Relaxed surfaces of Nd5CSe4 (C2/m)

Miller indices refer to the conventional cell with roughly a = 7.2 Å, b = 20.6 Å, c = 7.2 Å, beta = 109.1°. A slab's termination, or an adsorbate's site, needn't be the most stable one. Unless it was free, the lattice is the bulk crystal's, which may come from another functional.

A (10-1) slab (8 C, 40 Nd and 32 Se atoms), relaxed in r2SCAN:
80
Lattice="8.3718 0 0 0 20.5818 0 0 0 24.8941" pbc="T T F"
Se 2.102 0 7.709
Se 6.269 0 7.75
Se 2.1 4.227 7.785
Se 2.1 16.355 7.785
Se 6.263 4.237 7.861
Se 6.263 16.345 7.861
Se 6.281 8.35 8.017
Se 6.281 12.232 8.017
Nd 4.188 2.11 8.102
Nd 4.188 18.472 8.102
Nd 0.216 6.5 8.229
Nd 3.961 6.533 8.22
Nd 3.961 14.048 8.22
Nd 0.216 14.081 8.229
Nd 8.366 2.073 8.324
Nd 0.342 10.291 8.295
Nd 3.859 10.291 8.301
Nd 8.366 18.509 8.324
C 2.102 8.283 8.454
C 2.102 12.299 8.454
Nd 1.776 0 10.795
Nd 6.613 0 10.819
C 8.362 2.089 10.843
C 8.362 18.492 10.843
Se 4.194 1.957 10.911
Nd 1.886 3.86 10.876
Nd 6.502 3.883 10.883
Nd 1.886 16.722 10.876
Nd 6.502 16.699 10.883
Se 4.194 18.625 10.911
Se 4.19 6.07 11.031
Se 8.364 6.182 11.048
Nd 2.107 8.251 10.964
Nd 2.107 12.331 10.964
Se 8.364 14.4 11.048
Se 4.19 14.512 11.031
Se 4.199 10.291 11.139
Se 8.343 10.291 11.122
Nd 6.254 8.257 11.411
Nd 6.254 12.325 11.411
Nd 0.017 2.034 13.484
Nd 0.017 18.548 13.484
Se 2.072 0 13.755
Se 6.3 0 13.772
Se 6.279 4.109 13.846
Se 6.279 16.473 13.846
Nd 4.164 2.04 13.93
Se 2.081 4.221 13.863
Se 2.081 16.361 13.863
Nd 4.164 18.542 13.93
Nd 4.386 6.431 14.018
Nd 8.141 6.408 14.011
Se 2.077 8.334 13.983
Se 2.077 12.248 13.983
Nd 4.386 14.151 14.018
Nd 8.141 14.174 14.011
C 6.281 8.202 14.051
Nd 4.495 10.291 14.1
Nd 8.03 10.291 14.075
C 6.281 12.38 14.051
C 4.169 2.008 16.44
C 4.169 18.574 16.44
Nd 2.412 0 16.594
Nd 5.929 0 16.6
Nd 6.277 8.218 16.57
Nd 6.277 12.364 16.57
Nd 2.31 3.757 16.674
Nd 6.055 3.791 16.665
Nd 2.31 16.824 16.674
Nd 6.055 16.791 16.665
Nd 2.083 8.181 16.792
Nd 2.083 12.401 16.792
Se 8.362 1.941 16.877
Se 8.362 18.641 16.877
Se 0.009 6.054 17.033
Se 0.009 14.528 17.033
Se 4.171 6.064 17.109
Se 0.002 10.291 17.144
Se 4.171 14.518 17.109
Se 4.169 10.291 17.185

A (151) slab (8 C, 40 Nd and 32 Se atoms), relaxed in r2SCAN:
80
Lattice="11.7527 0 0 -2.9653 14.677 0 0 0 24.9779" pbc="T T F"
Se -0.006 10.194 7.803
Se 5.878 10.191 7.812
Se 2.978 1.381 7.869
Se -0.011 4.321 7.89
Se 5.9 4.29 7.95
Se 8.805 13.097 7.915
Se 8.823 1.395 7.995
Se 2.939 7.306 8.055
Nd -0.346 7.289 8.185
Nd 6.227 7.274 8.2
Nd 2.937 10.447 8.213
Nd 0.301 13.105 8.208
Nd 5.573 13.11 8.242
Nd 5.901 1.037 8.265
Nd 0.03 1.332 8.262
Nd 8.809 4.656 8.262
C 8.812 7.126 8.383
Nd 8.81 10.033 8.437
C 2.93 13.089 8.407
Nd 2.954 4.386 8.489
Nd 8.82 7.48 10.874
Nd 6.145 10.144 10.937
Nd -0.276 10.162 10.924
Nd 8.805 12.763 10.942
Nd 2.934 13.062 10.898
Nd 2.946 1.69 10.986
Nd 0.314 4.27 11.01
C 2.962 4.314 10.995
Nd 5.6 4.302 11.037
Se 0.01 7.21 11.011
Se 5.872 7.22 11.036
Se 2.936 10.071 11.027
C 8.83 10.176 10.981
Se -0.02 13.184 11.041
Se 0 1.26 11.084
Se 5.885 1.35 11.098
Se 8.833 4.334 11.082
Se 5.88 13.095 11.074
Nd 2.94 6.976 11.233
Nd 8.812 1.353 11.368
Nd 8.828 10.094 13.61
Nd 2.947 4.471 13.745
Se 0.015 4.226 13.942
Nd 0.288 7.145 13.941
Se 8.807 7.112 13.896
Se 0.002 10.096 13.88
Se 5.887 10.187 13.894
Se 2.942 12.94 13.937
Se 8.794 13.029 13.904
Nd -0.258 1.302 14.041
C 8.81 1.27 13.996
Se 2.952 1.375 13.951
Se 5.877 4.236 13.967
C 2.925 7.132 13.983
Nd 5.574 7.177 13.968
Nd 2.941 9.756 13.992
Nd 5.869 13.361 14.036
Nd 6.164 1.284 14.054
Nd 8.82 3.967 14.104
Nd -0.012 13.061 14.08
Nd 8.83 1.413 16.541
Nd 2.933 7.061 16.489
C 8.828 4.32 16.595
C -0.008 13.035 16.571
Nd 8.83 6.79 16.716
Nd 5.857 10.115 16.716
Nd -0.013 10.41 16.713
Nd 9.101 13.013 16.736
Nd 2.951 0.999 16.765
Nd -0.34 4.172 16.778
Nd 6.233 4.158 16.793
Nd 2.621 13.018 16.769
Se 2.948 4.141 16.923
Se -0.013 7.157 17.028
Se 8.816 10.052 16.983
Se 5.898 7.125 17.088
Se 2.91 10.066 17.109
Se 5.87 13.026 17.063
Se 0.009 1.256 17.166
Se 5.893 1.253 17.175

A (010) slab (2 C, 10 Nd and 8 Se atoms), relaxed in r2SCAN:
20
Lattice="7.206 0 0 -2.3605 6.8271 0 0 0 23.9273" pbc="T T F"
Se 3.603 0 7.769
Se -1.18 3.414 7.77
Nd 1.094 1.541 8.261
Nd 3.751 5.286 8.261
C 0 0 9.851
Nd 5 1.573 9.903
Nd -0.155 5.254 9.903
Se 2.423 3.414 9.979
Se 3.603 0 11.964
Nd 1.031 1.45 11.964
Se -1.18 3.414 11.964
Nd 3.815 5.377 11.964
Se 2.423 3.414 13.948
Nd 5 1.573 14.024
Nd -0.155 5.254 14.024
C 0 0 14.076
Nd 1.094 1.541 15.666
Nd 3.751 5.286 15.666
Se 3.603 0 16.158
Se -1.18 3.414 16.157
